Relaxed crystal structures

Ac4GeTe3 (Cmmm), relaxed in r2SCAN:
{"group": "Cmmm", "cell": {"a": 9.518, "b": 13.382, "c": 4.697}, "sites": [["Ac", "4g", 0.2719, 0, 0], ["Ac", "4j", 0, 0.263, 0.5], ["Ge", "2c", 0.5, 0, 0.5], ["Te", "2d", 0, 0, 0.5], ["Te", "4e", 0.25, 0.25, 0]]}

Ac4GeTe3 (Cmmm), relaxed in LDA:
{"group": "Cmmm", "cell": {"a": 9.298, "b": 13.072, "c": 4.596}, "sites": [["Ac", "4g", 0.2697, 0, 0], ["Ac", "4j", 0, 0.2612, 0.5], ["Ge", "2c", 0.5, 0, 0.5], ["Te", "2d", 0, 0, 0.5], ["Te", "4e", 0.25, 0.25, 0]]}

Y4InTe3 (Cmmm), relaxed in r2SCAN:
{"group": "Cmmm", "cell": {"a": 8.837, "b": 12.408, "c": 4.35}, "sites": [["Y", "4g", 0.2616, 0, 0], ["Y", "4j", 0, 0.2589, 0.5], ["In", "2c", 0.5, 0, 0.5], ["Te", "2d", 0, 0, 0.5], ["Te", "4e", 0.25, 0.25, 0]]}

La4AsTe3 (Cmmm), relaxed in r2SCAN:
{"group": "Cmmm", "cell": {"a": 9.149, "b": 12.854, "c": 4.513}, "sites": [["La", "4g", 0.2724, 0, 0], ["La", "4j", 0, 0.2629, 0.5], ["As", "2c", 0.5, 0, 0.5], ["Te", "2d", 0, 0, 0.5], ["Te", "4e", 0.25, 0.25, 0]]}

Ac4AsTe3 (Cmmm), relaxed in r2SCAN:
{"group": "Cmmm", "cell": {"a": 9.474, "b": 13.297, "c": 4.66}, "sites": [["Ac", "4g", 0.2722, 0, 0], ["Ac", "4j", 0, 0.2627, 0.5], ["As", "2c", 0.5, 0, 0.5], ["Te", "2d", 0, 0, 0.5], ["Te", "4e", 0.25, 0.25, 0]]}

Y4GaTe3 (Cmmm), relaxed in r2SCAN:
{"group": "Cmmm", "cell": {"a": 8.754, "b": 12.263, "c": 4.299}, "sites": [["Y", "4g", 0.2746, 0, 0], ["Y", "4j", 0, 0.2667, 0.5], ["Ga", "2c", 0.5, 0, 0.5], ["Te", "2d", 0, 0, 0.5], ["Te", "4e", 0.25, 0.25, 0]]}

Y4SbTe3 (Cmmm), relaxed in r2SCAN:
{"group": "Cmmm", "cell": {"a": 8.734, "b": 12.376, "c": 4.369}, "sites": [["Y", "4g", 0.2598, 0, 0], ["Y", "4j", 0, 0.256, 0.5], ["Sb", "2c", 0.5, 0, 0.5], ["Te", "2d", 0, 0, 0.5], ["Te", "4e", 0.25, 0.25, 0]]}

Ac4InTe3 (Cmmm), relaxed in r2SCAN:
{"group": "Cmmm", "cell": {"a": 9.653, "b": 13.577, "c": 4.751}, "sites": [["Ac", "4g", 0.2594, 0, 0], ["Ac", "4j", 0, 0.2573, 0.5], ["In", "2c", 0.5, 0, 0.5], ["Te", "2d", 0, 0, 0.5], ["Te", "4e", 0.25, 0.25, 0]]}
